Relaxed surfaces of Rh2MnGe (Fm-3m)

Miller indices refer to the conventional cell with roughly a = 6.0 Å. A slab's termination, or an adsorbate's site, needn't be the most stable one. Unless it was free, the lattice is the bulk crystal's, which may come from another functional.

A (110) slab (5 Ge, 5 Mn and 10 Rh atoms, net moment 23.4 μB), relaxed in r2SCAN:
20
Lattice="4.2683 0 0 0 6.0363 0 0 0 22.8766" pbc="T T F"
Mn 0 0 6.986
Ge 0 3.018 7.138
Rh 2.134 1.575 7.31
Rh 2.134 4.462 7.31
Ge 2.134 0 9.248
Rh 0 1.498 9.324
Rh 0 4.538 9.324
Mn 2.134 3.018 9.354
Mn 0 0 11.438
Rh 2.134 1.49 11.438
Ge 0 3.018 11.438
Rh 2.134 4.546 11.438
Mn 2.134 3.018 13.522
Ge 2.134 0 13.629
Rh 0 1.498 13.553
Rh 0 4.538 13.553
Rh 2.134 1.575 15.567
Rh 2.134 4.462 15.567
Ge 0 3.018 15.738
Mn 0 0 15.89

A (331) slab (16 Ge, 16 Mn and 32 Rh atoms, net moment 74.6 μB), relaxed in r2SCAN:
64
Lattice="4.2683 0 0 0 18.6051 0 0 0 25.4185" pbc="T T F"
Mn 0 18.566 7.224
Rh 0 7.686 7.772
Rh 2.134 17.073 7.759
Ge 2.134 6.362 7.885
Ge 0 15.615 7.86
Mn 2.134 3.35 8.285
Rh 0 4.914 8.357
Mn 0 12.691 8.366
Rh 2.134 14.264 8.352
Rh 0 1.897 8.985
Rh 2.134 11.211 9.028
Ge 2.134 0.548 9.133
Ge 0 9.785 9.135
Rh 2.134 8.349 9.638
Rh 0 17.615 9.677
Mn 0 6.852 10.009
Mn 2.134 16.145 10.037
Rh 2.134 5.356 10.298
Rh 0 14.664 10.328
Ge 0 3.896 10.59
Ge 2.134 13.187 10.582
Rh 2.134 2.463 10.971
Rh 0 11.755 10.97
Mn 0 0.981 11.343
Mn 2.134 10.284 11.343
Rh 0 8.841 11.677
Rh 2.134 18.134 11.683
Ge 2.134 7.342 11.983
Ge 0 16.622 12.041
Rh 0 5.87 12.382
Rh 2.134 15.152 12.403
Mn 2.134 4.419 12.704
Mn 0 13.697 12.715
Rh 0 2.963 13.016
Rh 2.134 12.246 13.037
Ge 2.134 1.494 13.377
Ge 0 10.773 13.435
Rh 2.134 9.275 13.741
Rh 0 18.586 13.736
Mn 0 7.831 14.075
Mn 2.134 17.135 14.076
Rh 2.134 6.36 14.448
Rh 0 15.653 14.448
Ge 0 4.928 14.836
Ge 2.134 14.22 14.828
Rh 2.134 3.451 15.09
Rh 0 12.759 15.121
Mn 0 1.97 15.382
Mn 2.134 11.264 15.409
Rh 2.134 0.5 15.741
Rh 0 9.767 15.781
Ge 2.134 8.33 16.284
Ge 0 17.568 16.286
Rh 0 6.904 16.391
Rh 2.134 16.218 16.433
Rh 0 3.851 17.066
Mn 2.134 5.425 17.052
Rh 2.134 13.201 17.061
Mn 0 14.765 17.134
Ge 0 11.754 17.534
Ge 2.134 2.5 17.559
Rh 2.134 10.429 17.647
Rh 0 1.043 17.659
Mn 2.134 18.154 18.195

A (211) slab (9 Ge, 9 Mn and 18 Rh atoms, net moment 42.1 μB), relaxed in r2SCAN:
36
Lattice="4.2683 0 0 0 10.4551 0 0 0 24.1972" pbc="T T F"
Mn 2.134 0.082 7.096
Ge 2.134 5.273 7.329
Rh 2.134 7.818 7.339
Rh 2.134 2.751 7.42
Ge 0 1.794 8.244
Mn 0 7.002 8.282
Rh 0 9.688 8.413
Rh 0 4.441 8.467
Rh 2.134 0.902 9.638
Ge 2.134 8.749 9.589
Mn 2.134 3.517 9.72
Rh 2.134 6.121 9.697
Mn 0 0.016 10.83
Rh 0 7.835 10.848
Rh 0 2.614 10.891
Ge 0 5.232 10.882
Rh 2.134 9.576 12.044
Ge 2.134 1.743 12.099
Mn 2.134 6.97 12.099
Rh 2.134 4.364 12.153
Rh 0 0.872 13.306
Rh 0 6.105 13.349
Ge 0 8.708 13.316
Mn 0 3.469 13.367
Rh 2.134 7.819 14.5
Mn 2.134 10.423 14.477
Rh 2.134 2.583 14.559
Ge 2.134 5.191 14.608
Rh 0 9.499 15.73
Rh 0 4.253 15.785
Mn 0 6.938 15.915
Ge 0 1.691 15.953
Rh 2.134 0.734 16.778
Rh 2.134 6.122 16.858
Ge 2.134 8.667 16.868
Mn 2.134 3.403 17.101

A (221) slab (11 Ge, 11 Mn and 22 Rh atoms, net moment 51.1 μB), relaxed in r2SCAN with the first 20 atoms held:
44
Lattice="4.2683 0 0 0 12.8049 0 0 0 25.9095" pbc="T T F"
Ge 2.134 0.711 10.691
Mn 0 7.114 10.691
Rh 2.134 5.691 11.194
Rh 0 12.093 11.194
Ge 0 4.268 11.697
Mn 2.134 10.671 11.697
Rh 2.134 2.846 12.2
Rh 0 9.248 12.2
Mn 0 1.423 12.703
Ge 2.134 7.825 12.703
Rh 2.134 0 13.206
Rh 0 6.402 13.206
Mn 2.134 4.98 13.709
Ge 0 11.382 13.709
Rh 0 3.557 14.212
Rh 2.134 9.959 14.212
Ge 2.134 2.134 14.715
Mn 0 8.537 14.715
Rh 0 0.711 15.218
Rh 2.134 7.114 15.218
Rh 2.134 4.189 7.453
Ge 0 2.861 7.718
Rh 2.134 1.466 8.332
Rh 0 7.724 8.389
Mn 0 12.722 8.508
Ge 2.134 6.416 8.634
Rh 0 4.961 9.249
Rh 2.134 11.363 9.319
Ge 0 9.94 9.555
Mn 2.134 3.556 9.753
Rh 0 2.099 10.219
Rh 2.134 8.564 10.205
Mn 2.134 12.096 15.661
Ge 0 5.631 15.883
Rh 2.134 4.29 16.14
Rh 0 10.684 16.171
Ge 2.134 9.213 16.847
Mn 0 2.929 16.989
Rh 2.134 1.363 17.103
Rh 0 7.861 17.109
Ge 0 0.071 17.751
Mn 2.134 6.375 17.77
Rh 2.134 11.421 18.021
Mn 0 9.987 18.687
